Relaxed crystal structures

HfRu (Pm-3m), relaxed in r2SCAN+rVV10:
{"group": "Pm-3m", "cell": {"a": 3.22}, "sites": [["Hf", "1a", 0, 0, 0], ["Ru", "1b", 0.5, 0.5, 0.5]]}

HfP (P-6m2), relaxed in r2SCAN+rVV10:
{"group": "P-6m2", "cell": {"a": 3.52, "c": 3.393}, "sites": [["Hf", "1a", 0, 0, 0], ["P", "1d", "1/3", "2/3", 0.5]]}
